Relaxed structures: Fd-3m Pd13Te3(100) on Fm-3m KCl(100)

1 cell of Pd13Te3(100) on 4 of KCl(100), with [01-1] along [011]; the film is strained by −2.1% and −2.1% in the plane and +3.9% along its normal. The learned potential PET-MAD placed the film on the substrate, for up to three pairs of terminations. DFT then relaxed up to 6 Å on each side of the interface, with the rest of the substrate held and the rest of the film rigid, and the same atoms of each slab alone.

The interface (24 Cl, 24 K, 52 Pd and 12 Te atoms), relaxed in r2SCAN+rVV10:
112
Lattice="8.8252 0 0 0 8.8252 0 0 0 43.2" pbc="T T F"
Cl 4.41 0.002 6.664
Cl 8.823 0.002 6.664
K 2.205 2.208 6.69
K 6.618 2.208 6.69
Cl 4.41 4.414 6.664
Cl 8.823 4.414 6.664
K 2.205 6.621 6.69
K 6.618 6.621 6.69
K 0.007 0.005 9.782
K 4.42 0.005 9.782
Cl 2.209 2.209 9.782
Cl 6.621 2.209 9.782
K 0.007 4.418 9.782
K 4.42 4.418 9.782
Cl 2.209 6.622 9.782
Cl 6.621 6.622 9.782
Cl 0 0 12.906
Cl 4.413 0 12.906
K 2.206 2.206 12.906
K 6.619 2.206 12.906
Cl 0 4.413 12.906
Cl 4.413 4.413 12.906
K 2.206 6.619 12.906
K 6.619 6.619 12.906
K 0 0 16.027
K 4.413 0 16.027
Cl 2.206 2.206 16.027
Cl 6.619 2.206 16.027
K 0 4.413 16.027
K 4.413 4.413 16.027
Cl 2.206 6.619 16.027
Cl 6.619 6.619 16.027
Cl 4.407 0.005 19.054
Cl 8.818 4.419 19.138
Cl 8.819 8.819 19.146
K 2.188 2.217 19.162
K 6.625 2.216 19.168
Cl 4.408 4.409 19.184
K 2.198 6.606 19.162
K 6.615 6.607 19.161
K 4.402 8.751 22.026
K 8.811 4.4 22.242
K 8.816 8.755 22.246
Cl 2.153 2.224 22.318
Cl 6.641 2.219 22.337
K 4.399 4.361 22.337
Cl 2.211 6.647 22.335
Cl 6.588 6.649 22.335
Pd 2.018 3.059 24.904
Pd 6.715 3.081 24.9
Pd 8.772 0.903 25.033
Pd 2.108 7.242 25.021
Pd 6.62 7.242 25.023
Te 4.343 0.839 25.121
Pd 8.776 5.331 25.171
Pd 4.366 5.375 25.274
Pd 4.369 2.917 26.518
Te 2.117 5.061 26.539
Te 6.611 5.07 26.547
Pd 2.166 0.77 26.631
Pd 6.546 0.784 26.617
Pd 4.362 7.658 26.63
Pd 8.776 7.653 26.716
Pd 8.775 2.908 26.783
Pd 8.777 5.277 28.187
Pd 2.236 7.236 28.229
Pd 6.488 7.253 28.225
Te 8.768 0.835 28.291
Pd 2.278 3.088 28.3
Pd 6.449 3.097 28.308
Pd 4.364 5.212 28.291
Pd 4.362 0.871 28.448
Pd 1.979 0.76 29.811
Pd 6.741 0.768 29.817
Pd 8.775 3.012 29.904
Te 4.362 7.423 29.895
Pd 8.777 7.432 29.926
Te 4.361 3.041 29.964
Pd 1.978 5.197 30.064
Pd 6.745 5.222 30.061
Pd 4.362 5.212 31.448
Pd 4.363 0.8 31.588
Pd 2.267 2.888 31.588
Pd 6.453 2.894 31.589
Te 8.773 5.212 31.589
Pd 2.271 7.528 31.59
Pd 6.457 7.533 31.587
Pd 8.776 0.799 31.685
Pd 8.774 3.161 33.086
Pd 8.777 7.264 33.088
Te 2.113 0.796 33.222
Te 6.611 0.802 33.221
Pd 2.166 5.208 33.214
Pd 6.559 5.213 33.214
Pd 4.359 3.275 33.377
Pd 4.364 7.141 33.378
Pd 4.362 0.795 34.586
Pd 2.013 2.89 34.86
Pd 6.708 2.9 34.86
Pd 8.776 5.215 34.903
Pd 2.018 7.524 34.86
Pd 6.707 7.528 34.854
Pd 8.774 0.801 34.98
Te 4.36 5.206 35.098
Pd 4.36 2.912 36.335
Pd 4.366 7.498 36.337
Pd 2.194 5.206 36.391
Pd 6.531 5.218 36.389
Pd 2.517 0.793 36.548
Pd 6.22 0.797 36.542
Te 8.773 3.111 36.522
Te 8.771 7.325 36.518

The strained slab of Fd-3m Pd13Te3(100) alone (52 Pd and 12 Te atoms), relaxed in r2SCAN+rVV10:
64
Lattice="8.8252 0 0 0 8.8252 0 0 0 25.6" pbc="T T F"
Te 4.356 0.8 7.014
Pd 8.775 0.794 7.066
Pd 2.039 3.078 7.167
Pd 6.687 3.089 7.164
Pd 8.776 5.209 7.165
Pd 2.037 7.329 7.166
Pd 6.69 7.335 7.169
Pd 4.364 5.211 7.28
Pd 4.365 2.792 8.582
Te 2.117 5.204 8.592
Te 6.61 5.211 8.595
Pd 4.362 7.63 8.579
Pd 2.177 0.791 8.695
Pd 6.546 0.802 8.691
Pd 8.773 2.825 8.847
Pd 8.777 7.591 8.85
Pd 8.776 5.208 10.23
Pd 2.281 3.113 10.323
Pd 6.444 3.123 10.329
Pd 4.364 5.209 10.296
Pd 2.283 7.291 10.329
Pd 6.443 7.305 10.323
Te 8.773 0.797 10.365
Pd 4.363 0.797 10.49
Pd 1.988 0.791 11.869
Pd 6.736 0.799 11.871
Te 4.361 3.021 11.986
Pd 8.774 3.002 11.962
Te 4.364 7.398 11.986
Pd 8.777 7.415 11.962
Pd 1.978 5.195 12.11
Pd 6.745 5.22 12.107
Pd 4.362 5.21 13.495
Pd 4.363 0.798 13.635
Pd 2.267 2.886 13.634
Pd 6.453 2.892 13.635
Te 8.773 5.21 13.636
Pd 2.271 7.525 13.637
Pd 6.457 7.531 13.634
Pd 8.776 0.797 13.732
Pd 8.774 3.159 15.133
Pd 8.777 7.262 15.134
Te 2.113 0.794 15.269
Te 6.611 0.799 15.267
Pd 2.166 5.206 15.26
Pd 6.559 5.211 15.26
Pd 4.359 3.273 15.424
Pd 4.364 7.139 15.424
Pd 4.362 0.792 16.632
Pd 2.013 2.888 16.907
Pd 6.708 2.897 16.907
Pd 8.776 5.213 16.95
Pd 2.018 7.522 16.906
Pd 6.708 7.525 16.9
Pd 8.774 0.799 17.027
Te 4.36 5.204 17.145
Pd 4.361 2.91 18.382
Pd 2.194 5.204 18.438
Pd 6.532 5.215 18.436
Pd 4.366 7.496 18.383
Pd 2.517 0.79 18.595
Pd 6.22 0.795 18.588
Te 8.773 3.109 18.568
Te 8.771 7.323 18.564

The interface (24 Cl, 24 K, 52 Pd and 12 Te atoms), relaxed in r2SCAN+rVV10:
112
Lattice="8.8252 0 0 0 8.8252 0 0 0 44.8" pbc="T T F"
Cl 4.41 0.002 6.983
Cl 8.823 0.002 6.983
K 2.205 2.208 7.009
K 6.618 2.208 7.009
Cl 4.41 4.414 6.983
Cl 8.823 4.414 6.983
K 2.205 6.621 7.009
K 6.618 6.621 7.009
K 0.007 0.005 10.101
K 4.42 0.005 10.101
Cl 2.209 2.209 10.101
Cl 6.621 2.209 10.101
K 0.007 4.418 10.101
K 4.42 4.418 10.101
Cl 2.209 6.622 10.101
Cl 6.621 6.622 10.101
Cl 0 0 13.226
Cl 4.413 0 13.226
K 2.206 2.206 13.226
K 6.619 2.206 13.226
Cl 0 4.413 13.226
Cl 4.413 4.413 13.226
K 2.206 6.619 13.226
K 6.619 6.619 13.226
K 0 0 16.346
K 4.413 0 16.346
Cl 2.206 2.206 16.346
Cl 6.619 2.206 16.346
K 0 4.413 16.346
K 4.413 4.413 16.346
Cl 2.206 6.619 16.346
Cl 6.619 6.619 16.346
Cl 0.047 0.049 19.359
Cl 4.424 4.427 19.41
K 6.652 6.634 19.376
K 6.593 2.193 19.478
K 2.244 2.262 19.512
K 2.171 6.578 19.506
Cl 8.817 4.36 19.567
Cl 4.358 8.821 19.553
K 0.201 0.208 22.314
Cl 6.699 6.702 22.313
K 4.583 4.564 22.448
Cl 6.596 2.167 22.646
Cl 2.144 6.574 22.695
K 4.369 8.679 22.785
Cl 2.422 2.391 22.935
K 8.725 4.429 23.087
Pd 5.757 1.581 24.93
Pd 3.46 3.376 25.106
Te 8.063 7.971 25.197
Pd 1.899 5.952 25.361
Te 4.412 5.776 25.982
Pd 6.081 3.787 26.392
Pd 8.101 5.719 26.374
Pd 5.809 8.094 26.429
Pd 8.042 1.528 26.496
Pd 1.133 3.647 26.5
Pd 1.414 8.297 26.542
Pd 3.688 1.194 26.695
Pd 3.597 4.079 27.815
Pd 3.61 7.538 27.858
Te 1.421 1.592 28.008
Te 5.874 1.586 27.992
Pd 1.377 5.875 28.144
Pd 5.913 5.883 28.229
Pd 8.024 7.907 28.164
Pd 7.996 3.808 28.337
Pd 8.077 1.42 29.61
Pd 1.589 8.238 29.649
Pd 5.681 8.281 29.648
Pd 3.615 1.48 29.701
Pd 1.59 3.586 29.716
Pd 5.646 3.573 29.73
Te 8.079 5.939 29.762
Pd 3.623 5.855 29.92
Pd 1.252 5.881 31.243
Pd 6.018 5.906 31.246
Te 3.634 3.689 31.371
Pd 8.048 3.688 31.373
Te 3.635 8.103 31.372
Pd 8.049 8.101 31.372
Pd 1.252 1.468 31.502
Pd 6.018 1.494 31.499
Pd 3.636 1.479 32.831
Te 8.052 1.485 32.966
Pd 3.629 5.91 32.976
Pd 1.616 7.975 33.044
Pd 5.668 8.003 33.043
Pd 1.628 3.79 33.081
Pd 5.63 3.823 33.105
Pd 8.013 5.878 33.121
Pd 1.34 1.445 34.534
Pd 8.038 3.503 34.478
Pd 8.076 8.255 34.485
Pd 5.939 1.468 34.563
Te 1.365 5.899 34.655
Te 5.808 5.968 34.704
Pd 3.608 8.672 34.98
Pd 3.58 3.013 35.074
Pd 3.575 5.656 35.992
Pd 8 5.896 36.208
Pd 1.259 7.913 36.225
Pd 5.929 3.698 36.264
Pd 1.282 3.826 36.254
Pd 6.132 8.104 36.3
Pd 8.195 1.458 36.44
Te 4.69 1.401 36.939
Pd 2.132 1.442 37.127
Pd 3.674 7.876 37.605
Te 8.028 3.701 37.829
Pd 5.661 5.914 37.753

The strained slab of Fd-3m Pd13Te3(100) alone (52 Pd and 12 Te atoms), relaxed in r2SCAN+rVV10:
64
Lattice="8.8252 0 0 0 8.8252 0 0 0 25.92" pbc="T T F"
Te 8.068 8.121 6.505
Pd 5.668 1.481 6.601
Pd 3.666 3.406 6.78
Pd 2.136 5.854 7.205
Te 4.675 5.766 7.412
Pd 6.223 3.738 7.945
Pd 8.194 5.895 7.902
Pd 5.938 8.045 8.013
Pd 8.004 1.474 8.102
Pd 1.218 3.538 8.105
Pd 1.289 8.212 8.099
Pd 3.568 1.162 8.3
Pd 3.602 7.437 9.293
Pd 3.645 4.206 9.391
Te 1.367 1.512 9.64
Te 5.801 1.592 9.563
Pd 1.342 5.854 9.787
Pd 5.951 5.872 9.783
Pd 8.017 7.938 9.845
Pd 8.051 3.854 9.88
Pd 8.015 1.485 11.197
Pd 1.628 8.213 11.222
Pd 5.623 8.274 11.191
Pd 3.612 1.501 11.305
Pd 1.621 3.58 11.278
Pd 5.664 3.587 11.297
Te 8.071 5.929 11.368
Pd 3.634 5.889 11.496
Pd 1.251 5.893 12.831
Pd 6.017 5.918 12.834
Te 3.633 3.701 12.959
Pd 8.046 3.7 12.961
Te 3.634 8.114 12.96
Pd 8.047 8.113 12.96
Pd 1.25 1.48 13.09
Pd 6.017 1.506 13.087
Pd 3.634 1.491 14.419
Te 8.051 1.497 14.554
Pd 3.628 5.922 14.564
Pd 1.615 7.987 14.632
Pd 5.667 8.015 14.631
Pd 1.626 3.802 14.669
Pd 5.629 3.835 14.693
Pd 8.012 5.889 14.709
Pd 1.339 1.457 16.122
Pd 8.036 3.515 16.066
Pd 8.074 8.267 16.073
Pd 5.938 1.48 16.151
Te 1.364 5.911 16.243
Te 5.806 5.98 16.292
Pd 3.606 8.684 16.569
Pd 3.578 3.025 16.662
Pd 3.574 5.668 17.58
Pd 1.28 3.838 17.842
Pd 7.998 5.908 17.796
Pd 1.257 7.925 17.813
Pd 5.928 3.71 17.852
Pd 6.131 8.116 17.888
Pd 8.194 1.47 18.028
Te 4.689 1.413 18.527
Pd 2.131 1.454 18.715
Pd 3.672 7.888 19.193
Pd 5.66 5.926 19.341
Te 8.027 3.713 19.417

The interface (24 Cl, 24 K, 52 Pd and 12 Te atoms), relaxed in r2SCAN+rVV10:
112
Lattice="8.8252 0 0 0 8.8252 0 0 0 44.8" pbc="T T F"
Cl 4.41 0.002 7.015
Cl 8.823 0.002 7.015
K 2.205 2.208 7.041
K 6.618 2.208 7.041
Cl 4.41 4.414 7.015
Cl 8.823 4.414 7.015
K 2.205 6.621 7.041
K 6.618 6.621 7.041
K 0.007 0.005 10.133
K 4.42 0.005 10.133
Cl 2.209 2.209 10.133
Cl 6.621 2.209 10.133
K 0.007 4.418 10.133
K 4.42 4.418 10.133
Cl 2.209 6.622 10.133
Cl 6.621 6.622 10.133
Cl 0 0 13.258
Cl 4.413 0 13.258
K 2.206 2.206 13.258
K 6.619 2.206 13.258
Cl 0 4.413 13.258
Cl 4.413 4.413 13.258
K 2.206 6.619 13.258
K 6.619 6.619 13.258
K 0 0 16.378
K 4.413 0 16.378
Cl 2.206 2.206 16.378
Cl 6.619 2.206 16.378
K 0 4.413 16.378
K 4.413 4.413 16.378
Cl 2.206 6.619 16.378
Cl 6.619 6.619 16.378
Cl 4.402 0.024 19.417
Cl 0.035 4.421 19.376
K 6.655 2.192 19.465
K 2.224 2.25 19.524
K 2.242 6.609 19.52
K 6.649 6.653 19.451
Cl 0.083 0.022 19.611
Cl 4.445 4.404 19.592
K 8.77 4.319 22.345
K 4.242 0.215 22.401
Cl 6.64 2.117 22.493
Cl 6.817 6.537 22.459
Cl 2.359 6.618 22.651
K 4.627 4.352 22.966
K 0.045 0.063 23.055
Cl 2.134 2.44 23.115
Pd 7.709 6.167 24.868
Pd 1.315 4.021 25.094
Pd 3.204 6.293 25.125
Te 5.505 8.113 25.265
Te 0.925 6.25 26.341
Pd 7.591 3.835 26.44
Pd 5.54 5.836 26.436
Pd 5.57 1.724 26.527
Pd 3.609 3.881 26.534
Pd 7.786 8.495 26.488
Pd 1.126 1.73 26.638
Pd 3.29 8.614 26.556
Pd 1.15 4.238 27.934
Te 7.748 1.789 28.02
Te 3.382 1.848 28.066
Pd 7.737 6.104 28.14
Pd 3.323 6.179 28.091
Pd 1.129 8.146 28.065
Pd 5.541 8.081 28.143
Pd 5.603 4.007 28.361
Pd 5.549 1.623 29.641
Pd 1.156 1.698 29.708
Pd 7.836 8.493 29.746
Pd 7.93 3.802 29.775
Pd 3.196 3.865 29.77
Te 5.522 6.153 29.781
Pd 3.247 8.501 29.756
Pd 1.136 6.14 29.927
Pd 7.576 6.127 31.283
Pd 3.517 6.152 31.285
Te 1.133 3.935 31.411
Pd 5.546 3.934 31.412
Te 1.134 8.348 31.412
Pd 5.547 8.347 31.412
Pd 3.517 1.739 31.539
Pd 7.575 1.714 31.542
Pd 1.132 1.785 32.891
Pd 7.837 4.049 33.039
Pd 3.252 4.065 33.042
Pd 1.138 6.132 33.005
Te 5.543 1.714 33.072
Pd 5.553 6.035 33.148
Pd 7.96 8.236 33.112
Pd 3.131 8.257 33.11
Pd 5.545 8.373 34.449
Pd 3.389 1.765 34.664
Pd 7.702 1.753 34.66
Pd 5.544 3.702 34.66
Te 3.373 6.14 34.73
Te 7.734 6.12 34.738
Pd 1.13 3.885 34.755
Pd 1.134 0.253 35.071
Pd 1.141 6.467 36.035
Pd 5.549 1.382 36.337
Pd 5.549 6.055 36.281
Pd 3.486 8.209 36.264
Pd 7.609 8.201 36.258
Pd 3.355 4.11 36.375
Pd 7.722 4.09 36.383
Te 1.121 2.297 36.732
Pd 1.136 8.683 37.735
Pd 7.738 1.645 37.773
Pd 3.346 1.662 37.757
Te 5.533 3.52 37.814

The strained slab of Fd-3m Pd13Te3(100) alone (52 Pd and 12 Te atoms), relaxed in r2SCAN+rVV10:
64
Lattice="8.8252 0 0 0 8.8252 0 0 0 25.92" pbc="T T F"
Te 5.559 7.955 6.544
Pd 3.373 6.068 6.618
Pd 7.75 6.055 6.614
Pd 1.151 4.277 6.672
Te 1.147 6.657 7.672
Pd 3.385 8.484 7.995
Pd 7.739 8.47 7.99
Pd 5.566 1.616 8.087
Pd 3.525 3.82 8.131
Pd 7.603 3.811 8.135
Pd 5.564 5.857 8.068
Pd 1.155 2.062 8.339
Pd 1.151 4.634 9.366
Te 3.402 1.711 9.604
Te 7.732 1.696 9.6
Pd 1.15 8.268 9.613
Pd 3.403 6.192 9.731
Pd 7.721 6.18 9.734
Pd 5.564 8.099 9.745
Pd 5.562 3.978 9.933
Pd 5.567 1.631 11.222
Pd 1.153 1.686 11.348
Pd 3.139 3.83 11.263
Pd 7.984 3.811 11.263
Te 5.561 6.117 11.339
Pd 3.264 8.491 11.342
Pd 7.865 8.475 11.343
Pd 1.151 6.205 11.499
Pd 7.593 6.128 12.849
Pd 3.534 6.154 12.851
Te 1.15 3.937 12.977
Pd 5.563 3.936 12.979
Pd 5.564 8.348 12.978
Te 1.151 8.35 12.978
Pd 3.534 1.741 13.105
Pd 7.592 1.716 13.108
Pd 1.149 1.786 14.457
Te 5.56 1.716 14.638
Pd 3.27 4.067 14.608
Pd 7.854 4.051 14.605
Pd 1.156 6.134 14.571
Pd 5.57 6.037 14.714
Pd 7.977 8.238 14.678
Pd 3.148 8.258 14.676
Pd 5.563 8.375 16.015
Pd 3.406 1.767 16.23
Pd 7.719 1.755 16.226
Pd 5.561 3.704 16.226
Pd 1.147 3.886 16.321
Te 3.39 6.142 16.297
Te 7.752 6.122 16.304
Pd 1.151 0.255 16.637
Pd 1.158 6.469 17.602
Pd 5.566 6.057 17.847
Pd 3.503 8.211 17.83
Pd 7.626 8.203 17.824
Pd 5.566 1.384 17.903
Pd 3.373 4.112 17.941
Pd 7.739 4.092 17.949
Te 1.139 2.299 18.298
Pd 7.755 1.647 19.339
Pd 3.363 1.664 19.323
Pd 1.153 8.685 19.301
Te 5.55 3.522 19.38
